Relaxed structures: F-43m BeTe(110) on P21/m TiS3(001)

3 cells of BeTe(110) on 4 of TiS3(001), with [1-1-2] along [010]; the film is strained by +2.0% and −1.6% in the plane and +0.2% along its normal. The learned potential PET-MAD placed the film on the substrate, for up to three pairs of terminations. DFT then relaxed up to 6 Å on each side of the interface, with the rest of the substrate held and the rest of the film rigid, and the same atoms of each slab alone.

The interface (30 Be, 72 S, 30 Te and 24 Ti atoms), relaxed in r2SCAN+rVV10:
156
Lattice="6.8057 0 0 0 9.9758 0 0 0 60.48" pbc="T T F"
S 0.845 1.92 7.848
S 4.248 1.92 7.848
S 0.856 4.876 7.844
S 4.258 4.876 7.844
S 0.845 6.908 7.848
S 4.248 6.908 7.848
S 0.856 9.864 7.844
S 4.258 9.864 7.844
Ti 2.552 0.905 9.344
Ti 5.955 0.905 9.344
Ti 2.552 5.892 9.344
Ti 5.955 5.892 9.344
S 2.553 3.399 10.244
S 5.955 3.399 10.244
S 2.553 8.387 10.244
S 5.955 8.387 10.244
S 0.852 0.9 11.108
S 4.254 0.9 11.108
S 0.852 5.888 11.108
S 4.254 5.888 11.108
Ti 0.851 3.394 12.004
Ti 4.253 3.394 12.004
Ti 0.851 8.382 12.004
Ti 4.253 8.382 12.004
S 2.552 2.369 13.493
S 5.955 2.369 13.493
S 2.552 4.398 13.52
S 5.955 4.398 13.52
S 2.552 7.357 13.493
S 5.955 7.357 13.493
S 2.552 9.386 13.52
S 5.955 9.386 13.52
S 0.851 1.03 16.554
S 4.253 1.03 16.554
S 0.851 3.06 16.581
S 4.253 3.06 16.581
S 0.851 6.018 16.554
S 4.253 6.018 16.554
S 0.851 8.047 16.581
S 4.253 8.047 16.581
Ti 2.552 2.034 18.07
Ti 5.955 2.034 18.07
Ti 2.552 7.022 18.07
Ti 5.955 7.022 18.07
S 2.552 4.532 18.968
S 5.955 4.532 18.968
S 2.552 9.519 18.968
S 5.955 9.519 18.968
S 0.851 2.034 19.843
S 4.253 2.034 19.843
S 0.851 7.022 19.843
S 4.253 7.022 19.843
Ti 0.851 4.531 20.741
Ti 4.253 4.531 20.741
Ti 0.851 9.519 20.741
Ti 4.253 9.519 20.741
S 2.552 3.506 22.23
S 5.955 3.506 22.23
S 2.552 8.494 22.23
S 5.955 8.494 22.23
S 2.552 0.547 22.257
S 5.955 0.547 22.257
S 2.552 5.535 22.257
S 5.955 5.535 22.257
S 0.851 2.167 25.291
S 4.253 2.167 25.291
S 0.851 4.196 25.318
S 4.253 4.196 25.318
S 0.851 7.155 25.291
S 4.253 7.155 25.291
S 0.851 9.184 25.318
S 4.253 9.184 25.318
Ti 2.552 3.171 26.807
Ti 5.955 3.171 26.807
Ti 2.552 8.159 26.807
Ti 5.955 8.159 26.807
S 2.554 0.692 27.695
S 5.953 0.666 27.696
S 2.553 5.671 27.706
S 5.957 5.662 27.705
S 0.854 3.173 28.578
S 4.252 3.171 28.579
S 0.848 8.157 28.579
S 4.257 8.158 28.579
Ti 0.853 0.678 29.463
Ti 4.251 0.677 29.47
Ti 0.851 5.668 29.482
Ti 4.257 5.665 29.478
S 5.967 1.742 30.879
S 2.554 4.617 30.947
S 2.537 9.59 30.883
S 5.958 4.68 31.022
S 2.559 6.654 31.015
S 5.956 6.715 30.951
S 2.561 1.643 31.053
S 5.948 9.688 31.053
Te 5.596 2.326 34.407
Te 1.067 5.643 34.399
Te 3.349 8.961 34.404
Be 5.401 0.019 34.989
Be 0.853 3.342 34.993
Be 3.125 6.661 34.996
Te 2.298 2.264 36.537
Be 4.577 3.114 36.49
Te 4.569 5.588 36.542
Be 0.042 6.441 36.479
Te 0.036 8.916 36.537
Be 2.316 9.763 36.479
Te 5.691 2.279 38.52
Be 1.165 3.127 38.54
Te 1.153 5.605 38.516
Be 3.434 6.454 38.541
Te 3.423 8.93 38.517
Be 5.704 9.778 38.539
Te 2.295 2.275 40.52
Be 4.573 3.123 40.521
Te 4.563 5.6 40.52
Be 0.036 6.448 40.521
Te 0.026 8.925 40.52
Be 2.305 9.773 40.521
Te 5.698 2.275 42.52
Be 1.171 3.123 42.521
Te 1.16 5.6 42.52
Be 3.439 6.448 42.521
Te 3.429 8.925 42.52
Be 5.708 9.773 42.521
Te 2.295 2.275 44.52
Be 4.573 3.123 44.521
Te 4.563 5.6 44.52
Be 0.036 6.448 44.521
Te 0.026 8.925 44.52
Be 2.305 9.773 44.521
Te 5.698 2.275 46.52
Be 1.171 3.123 46.521
Te 1.16 5.6 46.52
Be 3.439 6.448 46.521
Te 3.429 8.925 46.52
Be 5.708 9.773 46.521
Te 2.287 2.283 48.517
Be 4.564 3.135 48.492
Te 4.556 5.608 48.517
Be 0.027 6.46 48.492
Te 0.019 8.933 48.517
Be 2.296 9.786 48.492
Te 5.701 2.275 50.484
Te 1.164 5.6 50.484
Te 3.432 8.926 50.484
Be 1.18 3.121 50.566
Be 3.449 6.446 50.566
Be 5.717 9.771 50.566
Be 1.967 0.041 52.007
Be 4.236 3.366 52.007
Be 6.504 6.691 52.007
Te 2.201 2.329 52.644
Te 4.469 5.655 52.644
Te 6.738 8.98 52.644

The strained slab of F-43m BeTe(110) alone (30 Be and 30 Te atoms), relaxed in r2SCAN+rVV10:
60
Lattice="6.8057 0 0 0 9.9758 0 0 0 32" pbc="T T F"
Te 5.608 2.326 6.876
Te 1.071 5.651 6.876
Te 3.34 8.977 6.876
Be 5.374 0.037 7.512
Be 0.837 3.362 7.512
Be 3.106 6.688 7.512
Te 2.303 2.273 9.036
Be 4.588 3.118 8.955
Te 4.572 5.598 9.036
Be 0.05 6.443 8.955
Te 0.034 8.923 9.036
Be 2.319 9.769 8.955
Te 5.695 2.28 11.003
Be 1.166 3.132 11.028
Te 1.157 5.606 11.003
Be 3.434 6.457 11.028
Te 3.426 8.931 11.003
Be 5.703 9.783 11.028
Te 2.299 2.272 12.999
Be 4.578 3.12 13.001
Te 4.568 5.597 12.999
Be 0.041 6.445 13.001
Te 0.031 8.922 12.999
Be 2.309 9.77 13.001
Te 5.702 2.272 14.999
Be 1.175 3.12 15.001
Te 1.165 5.597 14.999
Be 3.444 6.445 15.001
Te 3.434 8.922 14.999
Be 5.712 9.77 15.001
Te 2.299 2.272 17
Be 4.578 3.12 17.001
Te 4.568 5.597 17
Be 0.041 6.445 17.001
Te 0.031 8.922 17
Be 2.309 9.77 17.001
Te 5.702 2.272 19
Be 1.175 3.12 19.001
Te 1.165 5.597 19
Be 3.444 6.445 19.001
Te 3.434 8.922 19
Be 5.712 9.77 19.001
Te 2.292 2.28 20.997
Be 4.569 3.132 20.972
Te 4.561 5.605 20.997
Be 0.032 6.457 20.972
Te 0.024 8.93 20.997
Be 2.3 9.782 20.972
Te 5.705 2.272 22.964
Be 1.185 3.118 23.045
Te 1.168 5.597 22.964
Be 3.453 6.443 23.045
Te 3.437 8.923 22.964
Be 5.722 9.768 23.045
Be 1.972 0.038 24.487
Be 4.24 3.363 24.487
Be 6.509 6.688 24.487
Te 2.205 2.326 25.124
Te 4.474 5.652 25.124
Te 6.743 8.977 25.124
